Relaxed structures from a DFT study of an O vacancy near the interface of amorphous SiO2 on amorphous InGaZnO4

They can include metastable forms and reference structures, such as a clean host or a free molecule. Learned potentials proposed many of the starting structures, and made any amorphous part.

A periodic cell (Ga20In20O149Si35Zn20), relaxed in r2SCAN:
244
Lattice="11 0 0 0 11 0 0 0 26.3236" pbc="T T T"
O 6.801 4.521 0.007
O 7.577 9.967 0.149
Si 9.275 10.067 0.092
O 4.671 10.242 0.158
O 9.692 0.548 0.413
O 6.645 1.885 0.429
O 4.553 3.743 0.643
Zn 0.442 5.795 0.576
O 1.57 7.442 0.558
Ga 6.236 0.138 0.722
Zn 8.778 2.133 0.67
O 1.984 10.364 0.837
In 5.439 5.823 0.965
O 9.547 5.98 1.032
O 6.709 7.458 1.151
O 9.98 9.034 1.151
In 2.046 1.344 1.88
Ga 0.937 8.784 1.883
In 8.691 7.549 1.962
Zn 3.064 4.102 2.128
O 1.133 4.688 2.117
O 9.068 3.261 2.197
O 6.062 10.826 2.501
O 4.391 5.515 2.731
Zn 4.584 9.473 2.653
Ga 10.735 3.613 2.844
O 2.766 8.55 2.813
O 10.95 7.44 3.031
O 3.459 0.109 3.186
O 0.517 1.99 3.187
O 6.039 2.924 3.163
O 0.603 10.101 3.27
Zn 7.888 2.56 3.524
O 3.196 2.706 3.456
O 8.219 8.615 3.683
Ga 5.642 4.587 3.825
Zn 3.713 7.121 3.783
O 7.097 5.717 3.914
Zn 0.814 5.954 3.939
Zn 7.431 10.34 3.851
In 5.057 1.269 3.976
Ga 2.253 9.997 4.085
O 8.588 0.88 4.222
O 5.2 8.324 4.235
O 10.441 4.542 4.472
In 10.683 0.656 4.595
In 10.082 8.328 4.735
O 2.477 6.16 4.882
Zn 6.909 7.495 4.885
Ga 2.593 2.276 5.151
O 6.203 10.967 5.264
O 1.778 0.631 5.354
In 8.487 5.016 5.369
O 4.839 4.657 5.471
O 7.362 3.231 5.557
O 2.674 9.11 5.64
O 8.716 7.037 5.829
O 10.491 9.97 5.839
O 4.287 1.93 5.885
Zn 5.072 9.383 5.938
O 0.278 7.096 6.05
In 7.984 1.287 6.337
O 10.17 1.923 6.266
O 1.922 3.624 6.264
Zn 10.931 3.711 6.345
Ga 3.205 5.045 6.264
Ga 1.966 7.63 6.494
Ga 5.696 3.577 6.747
O 6.272 7.988 6.904
In 2.021 10.563 7.219
O 9.522 4.842 7.271
O 3.078 6.469 7.403
Ga 10.048 6.725 7.437
O 4.283 10.186 7.537
Ga 4.564 1.007 7.633
O 6.186 1.895 7.572
O 8.116 10.622 7.606
O 6.658 4.973 7.659
Zn 10.022 9.946 7.71
O 4.061 3.975 7.901
Ga 7.542 8.882 7.886
O 2.802 1.323 8.175
O 1.64 8.69 8.156
Zn 10.433 1.739 8.31
Zn 5.692 6.647 8.338
O 9.25 8.198 8.275
O 8.559 2.272 8.415
Ga 2.463 3.094 8.444
O 0.376 0.075 8.468
Ga 8.009 4.063 8.592
O 0.622 3.33 8.722
O 0.393 6.242 8.739
Ga 6.916 1.448 9.349
In 2.318 7.01 9.374
O 4.393 7.647 9.47
O 5.103 0.727 9.632
Ga 10.806 4.758 9.614
O 6.855 9.027 9.606
In 4.791 9.634 9.7
O 6.687 3.286 9.898
Zn 4.914 4.143 9.852
O 8.973 4.947 9.909
Zn 0.979 9.68 9.961
O 3.196 3.07 10.241
O 6.252 6.036 10.436
O 3.458 5.603 10.569
O 2.891 10.142 10.709
O 7.722 0.677 10.824
O 10.334 10.318 10.801
In 3.187 1.15 10.938
In 8.394 9.585 10.88
O 1.412 8.031 11.081
Ga 7.924 5.841 11.209
O 0.537 4.996 11.3
Ga 4.77 6.738 11.316
O 9.781 2.532 11.384
Zn 2.369 4.288 11.506
O 8.96 7.297 11.648
Ga 10.583 0.901 11.753
In 7.746 2.654 11.778
O 1.288 1.596 11.905
O 4.761 8.492 12.042
O 5.718 2.497 12.323
In 0.163 6.911 12.335
Zn 10.571 3.847 12.588
O 7.632 4.635 12.576
In 2.705 8.942 12.716
O 7.576 9.457 12.798
O 3.611 1.108 13.028
O 4.565 5.704 13.07
O 9.932 0.062 13.338
O 2.439 4.162 13.435
O 2.192 6.865 13.385
Si 5.115 1.53 13.515
Zn 8.517 7.887 13.545
Ga 5.758 9.191 13.521
O 5.931 0.121 13.634
Zn 7.913 0.205 13.614
O 10.263 5.503 13.649
O 10.411 8.399 13.651
O 1.37 10.18 13.738
In 1.888 2.01 13.942
In 5.971 4.213 13.877
Si 3.109 5.61 13.885
O 8.208 2.083 13.965
O 10.847 2.675 14.116
Si 10.827 9.9 14.095
O 6.651 7.761 14.403
O 4.075 9.204 14.505
O 5.114 2.526 14.761
Si 9.449 2.528 14.939
Si 9.752 5.433 15.183
O 8.652 6.636 15.401
O 9.059 4.008 15.491
O 6.346 5.298 15.521
O 3.397 5.617 15.48
Si 6.997 6.725 15.619
O 10.32 10.026 15.645
O 2.123 2.005 15.921
Si 4.041 9.679 16.073
O 9.682 1.53 16.188
O 0.002 5.627 16.174
O 5.361 10.588 16.272
O 2.721 10.5 16.492
O 7.872 10.728 16.524
Si 9.476 10.987 16.63
Si 3.576 5.086 17.005
O 6.636 7.389 17.047
Si 2.459 0.998 17.102
O 4.404 3.722 17.058
O 4.203 8.45 17.1
Si 6.481 0.16 17.265
O 6.305 1.763 17.416
O 2.083 4.891 17.632
Si 0.557 5.424 17.664
Si 4.949 2.505 17.939
Si 5.239 7.478 17.871
O 3.77 1.399 17.988
O 4.428 6.092 17.958
O 9.952 10.706 18.141
O 1.248 0.963 18.173
O 0.526 6.893 18.352
O 10.594 4.438 18.529
O 6.375 10.512 18.751
Si 10.931 0.652 19.021
O 10.047 1.975 19.325
O 5.701 8.038 19.332
O 5.316 3.058 19.428
O 2.559 7.978 19.679
Si 10.325 3.479 19.804
Si 1.1 7.278 19.795
Si 5.796 9.562 19.916
O 4.265 9.878 20.364
O 0.338 10.944 20.405
O 3.082 3.972 20.46
O 0.112 8.319 20.54
O 0.63 3.41 20.748
Si 4.664 3.799 20.686
O 9.095 4.007 20.745
O 1.256 5.941 20.686
O 5.232 5.304 20.913
Si 3.286 8.725 20.926
Si 1.736 4.483 21.162
Si 0.577 9.66 21.336
O 6.647 9.743 21.274
O 4.019 7.58 21.827
O 2.129 9.474 21.774
O 4.917 2.948 22.039
Si 4.981 6.32 22.143
Si 8.802 3.887 22.332
O 6.445 6.878 22.493
O 7.488 2.998 22.616
O 10.751 9.831 22.692
O 1.913 4.57 22.764
O 8.858 8.004 22.844
Si 6.679 10.324 22.803
O 6.008 0.792 22.933
Si 6.044 2.392 23.046
O 8.554 5.359 23.029
O 10.124 3.317 23.079
O 8.259 10.566 23.11
Si 7.85 6.818 23.241
O 4.343 5.453 23.395
Si 9.378 9.45 23.403
O 6.014 9.322 23.863
Si 2.896 4.942 23.976
O 5.662 2.861 24.56
Si 10.515 3.385 24.657
O 2.347 6.244 24.788
O 2.891 3.596 24.919
O 7.593 6.876 24.853
O 0.661 2.293 25.02
O 9.656 9.401 24.985
O 2.807 9.003 25.095
O 2.931 0.819 25.157
O 10.864 4.888 25.196
O 9.068 3.148 25.39
Si 2.196 2.248 25.575
In 8.665 5.229 25.698
Si 2.755 7.497 25.738
In 6.208 8.411 25.65
Si 3.079 10.373 25.95
Si 5.848 3.194 26.135
O 4.323 7.234 26.187

A periodic cell (Ga20In20O149Si35Zn20, charge +2), relaxed in r2SCAN:
244
Lattice="11 0 0 0 11 0 0 0 26.3236" pbc="T T T"
O 2.492 1.161 0.136
O 7.57 10.001 0.059
Si 9.259 10.014 0.124
O 6.734 2.013 0.409
O 9.73 0.476 0.5
Zn 0.431 5.743 0.452
O 1.37 7.558 0.51
Ga 6.313 0.262 0.609
Zn 8.855 2.114 0.644
O 4.5 3.719 0.576
In 5.284 5.893 0.838
O 9.528 5.963 0.984
O 6.606 7.481 1.13
O 9.803 8.938 1.246
O 1.144 4.523 1.873
Ga 0.588 8.507 2.03
Zn 3.052 3.991 2.05
In 8.518 7.375 2.06
In 1.91 1.002 2.196
O 9.034 3.258 2.182
O 6.191 10.933 2.383
O 4.335 5.434 2.644
Ga 10.71 3.681 2.766
O 2.257 8.235 2.939
O 0.747 10.297 2.888
O 3.518 10.765 3.016
O 6.004 2.918 3.144
Zn 5.098 9.47 3.084
O 0.411 2.028 3.165
O 10.607 7.346 3.19
O 3.125 2.469 3.321
Zn 7.856 2.537 3.487
Zn 3.521 6.967 3.625
O 8.023 8.573 3.747
In 4.984 1.232 3.823
Ga 5.645 4.609 3.752
O 7.143 5.692 3.836
Zn 7.462 10.388 3.933
Ga 2.237 9.776 4.006
O 5.048 7.987 4.235
O 8.56 0.896 4.319
Zn 0.623 6.026 4.257
O 10.4 4.499 4.459
In 10.687 0.684 4.598
O 2.398 6.107 4.928
In 9.796 8.299 4.897
O 5.782 10.6 4.927
Zn 6.781 7.381 4.969
O 1.841 0.569 5.201
Ga 2.635 2.235 5.17
O 4.845 4.666 5.41
In 8.462 4.965 5.376
O 7.351 3.191 5.541
O 2.709 9.043 5.633
O 10.772 9.887 5.672
O 4.376 1.948 5.793
O 8.574 6.964 5.928
Zn 4.855 9.182 5.993
O 0.191 7.065 6.067
O 1.93 3.606 6.184
O 10.263 1.884 6.311
Ga 3.228 5.028 6.271
Zn 10.962 3.692 6.403
In 8.134 1.409 6.46
Ga 1.921 7.58 6.5
Ga 5.682 3.526 6.681
O 6.194 7.943 6.928
O 8.23 10.408 7.03
In 2 10.523 7.153
O 9.519 4.798 7.258
O 3.054 6.442 7.418
Ga 10.023 6.661 7.522
Ga 4.54 0.978 7.588
O 6.203 1.802 7.559
O 6.65 4.924 7.61
Zn 10.085 9.875 7.569
O 4.232 10.168 7.574
O 4.056 3.936 7.845
Ga 7.526 8.883 7.807
O 2.753 1.351 7.943
O 1.585 8.659 8.104
O 9.241 8.201 8.239
O 0.355 0.023 8.413
Zn 10.456 1.709 8.431
O 8.569 2.261 8.442
Ga 2.455 3.071 8.431
Zn 5.701 6.624 8.382
Ga 7.983 4.061 8.607
O 0.612 3.327 8.692
O 0.395 6.202 8.75
Ga 6.744 1.511 9.433
In 2.312 7.024 9.384
O 4.374 7.676 9.477
O 6.877 9.28 9.489
O 4.974 0.787 9.634
Ga 10.808 4.729 9.654
In 4.757 9.662 9.735
Zn 4.854 4.154 9.834
O 6.635 3.343 9.885
O 8.969 4.976 9.883
Zn 0.947 9.716 9.982
O 3.147 3.053 10.205
O 6.301 6.165 10.39
O 3.51 5.584 10.54
O 2.848 10.183 10.722
O 7.661 0.748 10.812
O 10.318 10.432 10.791
In 8.379 9.681 10.893
In 3.172 1.177 11.039
O 1.395 8.055 11.053
Ga 7.946 5.896 11.199
O 0.555 5.02 11.31
Ga 4.788 6.774 11.312
O 9.783 2.579 11.376
Zn 2.382 4.304 11.505
O 8.97 7.361 11.627
Ga 10.594 0.963 11.826
In 7.751 2.678 11.824
O 1.29 1.678 11.959
O 4.774 8.558 12.009
O 5.701 2.526 12.304
In 0.157 6.961 12.342
O 7.612 4.68 12.542
Zn 10.571 3.896 12.605
In 2.708 8.98 12.734
O 7.582 9.522 12.799
O 3.61 1.155 13.096
O 4.58 5.773 13.051
O 9.921 0.1 13.373
O 2.469 4.213 13.43
O 2.2 6.911 13.36
Si 5.13 1.585 13.535
Zn 8.515 7.941 13.539
Ga 5.76 9.246 13.517
O 5.944 0.176 13.65
O 10.237 5.559 13.631
O 10.409 8.444 13.667
O 1.364 10.22 13.723
Zn 7.917 0.23 13.756
In 5.982 4.284 13.89
Si 3.126 5.668 13.88
In 1.899 2.101 14.005
O 8.216 2.14 13.978
O 10.845 2.73 14.119
Si 10.832 9.941 14.125
O 6.648 7.811 14.381
O 4.08 9.256 14.491
O 5.149 2.597 14.766
Si 9.454 2.598 14.959
Si 9.749 5.507 15.18
O 8.65 6.708 15.394
O 9.062 4.08 15.495
O 6.351 5.365 15.528
O 3.417 5.673 15.468
Si 6.996 6.797 15.62
O 10.347 10.085 15.679
O 2.096 2.091 15.979
O 0.017 5.713 16.14
Si 4.043 9.74 16.064
O 9.702 1.599 16.198
O 5.371 10.639 16.263
O 2.727 10.576 16.455
O 7.881 10.812 16.469
Si 9.488 0.057 16.647
Si 3.58 5.149 17.004
O 6.63 7.476 17.035
Si 2.458 1.048 17.126
O 4.39 3.774 17.062
O 4.191 8.509 17.087
Si 6.492 0.222 17.251
O 6.302 1.822 17.417
O 2.08 4.981 17.621
Si 0.566 5.547 17.641
Si 4.944 2.561 17.945
Si 5.233 7.548 17.864
O 3.777 1.443 17.998
O 4.437 6.153 17.951
O 1.26 0.962 18.205
O 9.917 10.806 18.174
O 0.561 7.039 18.281
O 10.578 4.599 18.522
O 6.425 10.559 18.731
Si 10.918 0.747 19.043
O 10.082 2.11 19.289
O 5.691 8.105 19.327
O 5.296 3.12 19.436
O 2.583 8.157 19.626
Si 1.131 7.439 19.722
Si 10.302 3.619 19.778
Si 5.842 9.626 19.907
O 4.331 9.988 20.398
O 0.281 0.082 20.465
O 3.046 4.031 20.466
O 0.132 8.452 20.492
O 1.315 6.098 20.599
Si 4.627 3.852 20.688
O 9.031 4.098 20.701
O 0.575 3.599 20.768
O 5.194 5.354 20.932
Si 3.304 8.853 20.904
Si 1.722 4.645 21.125
Si 0.577 9.768 21.337
O 6.729 9.775 21.253
O 4.008 7.673 21.798
O 2.141 9.593 21.759
O 4.857 2.986 22.04
Si 4.974 6.419 22.12
Si 8.743 3.931 22.279
O 6.459 6.949 22.442
O 7.433 3.048 22.58
O 1.883 4.806 22.734
O 10.766 9.872 22.718
Si 6.686 10.335 22.786
O 6.024 0.809 22.884
O 8.905 8.014 22.856
Si 6.005 2.407 23.005
O 10.058 3.324 23.011
O 8.515 5.375 23.056
Si 7.847 6.862 23.214
O 8.244 10.538 23.224
O 4.34 5.605 23.425
Si 9.412 9.452 23.445
O 5.928 9.337 23.803
Si 2.86 5.154 23.951
O 3.04 0.942 24.24
O 5.619 2.833 24.538
Si 10.501 3.42 24.561
O 2.842 3.709 24.819
O 2.35 6.472 24.803
O 7.571 6.933 24.829
O 0.67 2.309 24.856
Si 2.264 2.192 24.998
O 9.73 9.372 25.032
O 10.869 4.923 25.072
O 9.112 3.164 25.389
O 2.607 9.404 25.404
Si 3.302 10.887 25.493
In 8.629 5.246 25.633
In 6.234 8.464 25.593
Si 2.638 7.762 25.801
Si 5.84 3.238 26.085
O 4.772 10.674 26.103
O 6.705 4.629 26.228
O 4.204 7.506 26.257

A periodic cell (Ga20In20O149Si35Zn20, charge +1, net moment 1 μB), relaxed in r2SCAN:
244
Lattice="11 0 0 0 11 0 0 0 26.3236" pbc="T T T"
O 6.746 4.54 0.022
Si 9.325 10.053 0.125
O 7.632 9.946 0.165
O 6.711 1.896 0.441
O 9.75 0.533 0.463
O 1.5 7.532 0.506
Zn 8.829 2.128 0.644
O 4.504 3.627 0.6
Zn 0.409 5.814 0.575
Ga 6.32 0.147 0.739
O 2.199 10.65 0.761
In 5.333 5.832 0.906
O 9.497 6.018 1.009
O 6.589 7.488 1.143
O 9.967 9.005 1.22
In 8.56 7.549 1.925
Ga 0.856 8.631 1.977
Zn 3.014 3.968 2.086
O 1.096 4.639 2.076
In 1.936 1.001 2.248
O 9.015 3.259 2.19
O 6.078 10.745 2.492
O 4.342 5.407 2.688
Zn 4.657 9.344 2.736
Ga 10.682 3.61 2.83
O 2.722 8.436 2.816
O 10.949 7.399 3.124
O 0.764 10.212 3.109
O 0.393 1.968 3.216
O 5.994 2.83 3.16
O 3.09 2.518 3.392
O 3.547 10.906 3.352
Zn 7.864 2.486 3.499
O 8.155 8.522 3.705
Ga 5.611 4.508 3.798
Zn 3.674 6.994 3.778
O 7.06 5.631 3.916
Zn 7.432 10.272 3.883
In 5.087 1.168 4.021
Zn 0.763 5.882 4.056
Ga 2.266 9.812 4.146
O 8.568 0.817 4.231
O 5.152 8.194 4.285
O 10.393 4.483 4.489
In 10.649 0.602 4.649
In 9.952 8.171 4.812
O 2.453 6.081 4.916
Zn 6.842 7.378 4.936
Ga 2.587 2.197 5.187
O 6.191 10.858 5.294
O 1.755 0.556 5.353
O 4.796 4.571 5.446
In 8.433 4.914 5.391
O 7.312 3.133 5.552
O 2.659 8.988 5.702
O 10.613 9.827 5.758
O 4.286 1.878 5.882
O 8.622 6.928 5.873
Zn 5.053 9.295 5.997
O 0.222 6.959 6.077
O 1.886 3.558 6.243
O 10.13 1.839 6.308
Ga 3.188 4.971 6.299
In 7.95 1.229 6.374
Zn 10.902 3.622 6.389
Ga 1.901 7.528 6.548
Ga 5.66 3.505 6.742
O 6.246 7.923 6.955
In 2.009 10.48 7.24
O 9.479 4.748 7.283
O 3.037 6.387 7.442
Ga 10.025 6.6 7.504
O 8.204 10.48 7.458
O 6.149 1.823 7.6
O 6.628 4.902 7.644
Zn 10.07 9.809 7.646
O 4.25 10.133 7.571
Ga 4.525 0.951 7.672
O 4.019 3.898 7.892
Ga 7.544 8.819 7.908
O 2.755 1.273 8.137
O 1.571 8.608 8.165
O 9.247 8.104 8.274
Zn 10.37 1.638 8.367
O 8.504 2.209 8.445
Zn 5.694 6.598 8.393
Ga 2.414 3.028 8.462
O 0.344 10.987 8.46
Ga 7.975 4.016 8.614
O 0.57 3.247 8.722
O 0.391 6.135 8.759
Ga 6.828 1.46 9.412
In 2.299 6.957 9.411
O 4.361 7.623 9.491
O 6.861 9.082 9.61
O 5.036 0.708 9.67
Ga 10.791 4.667 9.661
In 4.775 9.601 9.766
O 6.635 3.291 9.919
Zn 4.853 4.099 9.861
O 8.956 4.917 9.912
Zn 0.936 9.656 9.998
O 3.14 3.023 10.243
O 6.28 6.087 10.42
O 3.491 5.545 10.579
O 2.851 10.121 10.737
O 7.671 0.689 10.849
O 10.316 10.347 10.841
In 8.372 9.629 10.932
In 3.152 1.123 11.003
O 1.39 8.004 11.081
Ga 7.933 5.841 11.217
O 0.544 4.972 11.32
Ga 4.782 6.723 11.328
O 9.766 2.526 11.401
Zn 2.369 4.26 11.536
O 8.96 7.303 11.66
Ga 10.578 0.908 11.826
In 7.735 2.638 11.829
O 1.276 1.616 11.961
O 4.77 8.504 12.028
O 5.695 2.506 12.34
In 0.144 6.912 12.35
Zn 10.559 3.846 12.605
O 7.612 4.635 12.576
In 2.701 8.933 12.734
O 7.586 9.476 12.852
O 3.598 1.11 13.075
O 4.573 5.724 13.077
O 9.922 0.063 13.4
O 2.192 6.867 13.383
Si 5.108 1.537 13.54
O 2.459 4.17 13.462
Ga 5.759 9.197 13.526
O 5.931 0.135 13.646
O 10.233 5.508 13.638
Zn 8.513 7.885 13.562
O 10.409 8.399 13.685
O 1.368 10.175 13.738
Zn 7.908 0.195 13.779
In 5.964 4.223 13.9
Si 3.118 5.626 13.899
In 1.893 2.041 13.999
O 8.21 2.101 14.006
O 10.848 2.696 14.13
Si 10.835 9.897 14.132
O 6.625 7.744 14.392
O 4.076 9.219 14.496
O 5.108 2.536 14.784
Si 9.459 2.559 14.968
Si 9.75 5.461 15.183
O 8.645 6.658 15.397
O 9.072 4.037 15.521
O 6.355 5.295 15.544
O 3.415 5.648 15.489
Si 6.99 6.732 15.622
O 10.372 10.04 15.696
O 2.089 2.034 15.979
O 0.025 5.684 16.133
Si 4.049 9.701 16.064
O 9.726 1.564 16.209
O 5.378 10.6 16.258
O 7.894 10.786 16.42
O 2.737 10.531 16.481
Si 9.502 0.022 16.637
Si 3.579 5.122 17.02
O 6.643 7.41 17.044
Si 2.463 1.008 17.136
O 4.389 3.748 17.078
O 4.212 8.467 17.081
Si 6.513 0.196 17.217
O 6.311 1.792 17.382
O 2.078 4.95 17.634
Si 0.567 5.529 17.634
Si 4.961 2.527 17.937
Si 5.248 7.511 17.868
O 3.786 1.415 18.001
O 4.434 6.126 17.971
O 1.266 0.916 18.222
O 9.902 10.779 18.173
O 0.571 7.033 18.251
O 10.567 4.594 18.517
O 6.491 10.536 18.698
Si 10.907 0.718 19.041
O 10.084 2.093 19.276
O 5.72 8.097 19.317
O 5.361 3.075 19.421
O 2.605 8.181 19.564
Si 1.178 7.42 19.682
Si 10.326 3.599 19.769
Si 5.879 9.626 19.877
O 4.36 10.02 20.312
O 3.117 3.947 20.448
O 0.235 0.04 20.464
O 1.426 6.052 20.497
O 0.18 8.396 20.5
O 0.633 3.561 20.706
Si 4.705 3.838 20.666
O 9.096 4.089 20.737
O 5.222 5.37 20.84
Si 3.338 8.886 20.831
Si 1.788 4.598 21.059
O 6.744 9.786 21.23
Si 0.603 9.735 21.325
O 4.072 7.715 21.704
O 2.183 9.626 21.692
O 4.989 3.03 22.041
Si 5.025 6.451 22.022
Si 8.826 3.934 22.322
O 6.517 6.946 22.361
O 7.554 2.997 22.619
O 1.916 4.794 22.658
O 10.829 9.807 22.724
Si 6.749 10.344 22.767
O 6.065 0.81 22.887
O 8.92 8.005 22.895
Si 6.099 2.409 23.026
O 10.167 3.392 23.061
O 8.535 5.376 23.075
O 8.323 10.567 23.137
Si 7.849 6.859 23.227
O 4.377 5.659 23.317
Si 9.447 9.453 23.436
Si 2.909 5.195 23.842
O 6.059 9.322 23.793
O 5.717 2.843 24.553
Si 10.552 3.482 24.632
O 2.32 6.463 24.671
O 2.972 3.825 24.752
O 7.511 6.896 24.832
O 0.754 2.419 24.959
O 9.736 9.407 25.021
O 3.088 1.038 25.058
O 2.816 9.176 25.094
O 10.871 4.983 25.175
Si 2.326 2.461 25.338
O 9.131 3.189 25.397
In 6.167 8.468 25.614
In 8.614 5.253 25.668
Si 2.707 7.656 25.701
Si 3.226 10.575 25.851
Si 5.857 3.165 26.131
O 4.25 7.32 26.191
O 4.812 10.355 26.294

A periodic cell (Ga20In20O149Si35Zn20, charge +2), relaxed in r2SCAN:
244
Lattice="11 0 0 0 11 0 0 0 26.3236" pbc="T T T"
O 4.148 2.825 0.038
O 6.363 4.457 0.03
O 4.243 7.542 0.002
O 7.649 9.982 0.126
Si 9.336 10.053 0.099
O 9.806 0.522 0.424
O 6.714 1.878 0.417
O 1.468 7.633 0.544
O 2.427 0.054 0.713
Ga 6.295 0.131 0.719
Zn 8.837 2.067 0.69
Zn 0.325 5.947 0.688
In 5.331 6.028 0.946
O 9.363 5.974 1.071
O 6.638 7.583 1.09
O 9.929 9.019 1.239
In 8.544 7.577 1.965
Ga 0.752 8.652 2.029
O 8.817 3.25 2.21
O 0.817 4.759 2.22
In 1.854 1.08 2.311
O 5.954 10.723 2.456
O 4.295 5.392 2.599
Zn 4.509 9.383 2.749
Ga 10.455 3.65 2.869
Zn 2.576 4.399 2.946
O 2.593 8.474 2.878
O 5.844 2.821 3.104
O 0.696 10.285 3.076
O 0.238 2.011 3.186
O 10.783 7.461 3.165
O 3.438 10.953 3.417
Zn 7.711 2.462 3.522
O 2.921 2.589 3.498
O 8.022 8.526 3.738
Ga 5.524 4.503 3.763
O 6.952 5.643 3.936
Zn 3.532 7.04 3.852
Zn 7.294 10.275 3.875
In 4.993 1.187 4.044
O 8.456 0.795 4.235
Zn 0.481 5.934 4.179
Ga 2.139 9.873 4.199
O 5.021 8.192 4.285
In 10.537 0.632 4.64
O 10.185 4.461 4.561
O 2.375 5.684 4.563
Zn 6.723 7.38 4.946
In 9.792 8.236 4.867
Ga 2.502 2.183 5.286
O 6.065 10.85 5.29
O 1.645 0.561 5.385
O 4.704 4.575 5.415
O 7.17 3.091 5.514
In 8.243 4.905 5.478
O 2.55 8.98 5.713
O 10.594 9.843 5.764
O 4.218 1.898 5.92
O 8.545 6.923 5.909
O 0.161 6.948 6.024
Zn 4.952 9.295 6.015
Ga 3.077 4.973 6.244
O 10.03 1.823 6.32
O 1.779 3.551 6.316
In 7.863 1.237 6.392
Zn 10.782 3.608 6.402
Ga 5.534 3.492 6.734
Ga 1.706 7.665 6.673
O 6.176 7.929 6.942
O 9.393 4.743 7.304
O 2.892 6.437 7.29
In 1.929 10.53 7.286
O 8.136 10.451 7.388
Ga 9.926 6.587 7.489
O 6.069 1.827 7.617
O 6.587 4.893 7.57
O 4.141 10.133 7.581
Ga 4.46 0.939 7.718
Zn 9.996 9.853 7.661
O 3.931 3.966 7.874
Ga 7.482 8.814 7.908
O 2.688 1.314 8.131
O 1.47 8.66 8.234
O 9.201 8.118 8.252
Zn 10.281 1.663 8.42
O 8.419 2.215 8.444
Ga 2.327 3.07 8.446
Zn 5.665 6.583 8.382
O 0.263 0.02 8.484
Ga 7.891 4.021 8.63
O 0.484 3.257 8.743
O 0.343 6.141 8.705
Ga 6.738 1.485 9.431
In 2.242 6.942 9.411
O 4.29 7.606 9.421
O 6.811 9.103 9.607
O 4.96 0.7 9.677
Ga 10.718 4.697 9.651
In 4.715 9.579 9.795
O 6.554 3.321 9.906
Zn 4.771 4.092 9.875
O 8.889 4.95 9.895
Zn 0.852 9.674 10.05
O 3.069 3.033 10.22
O 6.244 6.116 10.386
O 3.429 5.545 10.56
O 2.784 10.129 10.722
O 7.602 0.707 10.835
O 10.247 10.387 10.861
In 3.067 1.134 10.995
In 8.306 9.667 10.959
O 1.336 8.004 11.06
Ga 7.884 5.86 11.22
O 0.483 5.007 11.299
Ga 4.738 6.715 11.306
O 9.708 2.547 11.389
Zn 2.288 4.253 11.521
O 8.921 7.316 11.662
Ga 10.522 0.941 11.863
In 7.689 2.62 11.859
O 1.218 1.66 11.958
O 4.742 8.519 11.953
O 5.632 2.522 12.299
In 0.104 6.936 12.361
Zn 10.496 3.882 12.593
O 7.573 4.636 12.559
In 2.665 8.949 12.712
O 7.574 9.502 12.889
O 4.539 5.725 13.023
O 3.537 1.116 13.05
O 2.167 6.888 13.34
O 9.876 0.087 13.429
O 2.421 4.186 13.44
Si 5.054 1.537 13.493
Ga 5.737 9.201 13.472
O 5.89 0.146 13.585
Zn 8.493 7.896 13.562
O 10.247 5.53 13.668
O 10.387 8.429 13.696
O 1.339 10.21 13.686
Zn 7.858 0.185 13.939
In 5.914 4.216 13.878
Si 3.088 5.643 13.854
In 1.851 2.064 14.008
O 8.165 2.116 14.015
O 10.801 2.722 14.101
Si 10.821 9.928 14.131
O 6.554 7.694 14.296
O 4.055 9.232 14.421
O 5.056 2.524 14.744
Si 9.422 2.596 14.958
Si 9.718 5.488 15.201
O 8.602 6.688 15.346
O 3.409 5.687 15.431
O 9.021 4.068 15.503
O 6.337 5.275 15.512
Si 6.941 6.725 15.551
O 10.431 10.095 15.712
O 1.979 2.029 15.994
Si 4.04 9.702 15.995
O 9.727 1.628 16.211
O 10.93 5.701 16.222
O 5.402 10.555 16.195
O 7.918 10.841 16.255
O 2.75 10.559 16.397
Si 9.522 0.08 16.61
Si 3.566 5.117 16.946
O 4.392 3.754 16.957
O 6.596 7.428 16.953
O 4.16 8.449 16.982
Si 6.539 0.207 17.112
Si 2.437 0.995 17.116
O 6.294 1.793 17.285
O 2.069 4.86 17.524
Si 0.591 5.5 17.672
Si 4.951 2.547 17.841
Si 5.205 7.517 17.784
O 3.772 1.443 17.941
O 4.396 6.13 17.909
O 1.287 0.786 18.239
O 9.826 10.849 18.165
O 0.714 7.009 18.268
O 10.651 4.577 18.64
O 6.646 10.54 18.578
Si 10.934 0.621 19.081
O 5.725 8.139 19.195
O 5.359 3.154 19.29
O 10.268 2.051 19.456
O 2.771 8.311 19.474
Si 1.482 7.343 19.637
Si 5.997 9.649 19.75
Si 10.551 3.565 19.903
O 2.036 5.921 20.165
O 4.519 10.169 20.199
O 0.204 10.764 20.418
O 0.936 3.575 20.718
Si 4.989 3.894 20.655
O 5.258 5.499 20.651
O 0.486 8.113 20.661
Si 3.513 9.027 20.735
O 3.422 3.743 20.995
O 9.435 4.03 21.016
Si 2.079 4.617 21.094
O 6.902 9.688 21.082
Si 0.755 9.57 21.347
O 4.341 7.9 21.578
O 2.351 9.703 21.635
O 5.842 3.225 21.844
Si 5.206 6.569 21.861
O 6.764 6.823 22.224
Si 9.243 3.792 22.6
O 1.914 5.244 22.581
Si 6.932 10.244 22.614
O 6.311 0.746 22.687
O 0.018 9.609 22.772
Si 6.567 2.31 22.929
O 8.152 2.646 22.91
O 9.105 7.799 23.008
O 8.507 10.388 22.995
O 4.498 5.891 23.175
O 8.636 5.181 23.316
Si 7.962 6.705 23.264
O 10.63 3.418 23.379
Si 9.601 9.294 23.434
O 6.197 9.252 23.645
Si 3.038 5.431 23.703
O 3.264 3.934 24.308
O 5.967 2.727 24.39
O 2.496 6.556 24.739
O 3.14 1.083 24.751
O 7.444 6.789 24.83
Si 10.953 3.66 24.965
O 9.784 9.363 25.037
O 2.745 9.303 25.145
Si 2.914 2.643 25.204
O 0.028 5.231 25.279
O 1.3 2.843 25.546
In 6.21 8.527 25.517
O 9.498 3.286 25.683
In 8.516 5.158 25.734
Si 3.288 10.747 25.72
Si 2.701 7.789 25.762
Si 5.759 2.97 25.958
O 4.887 10.433 26.074
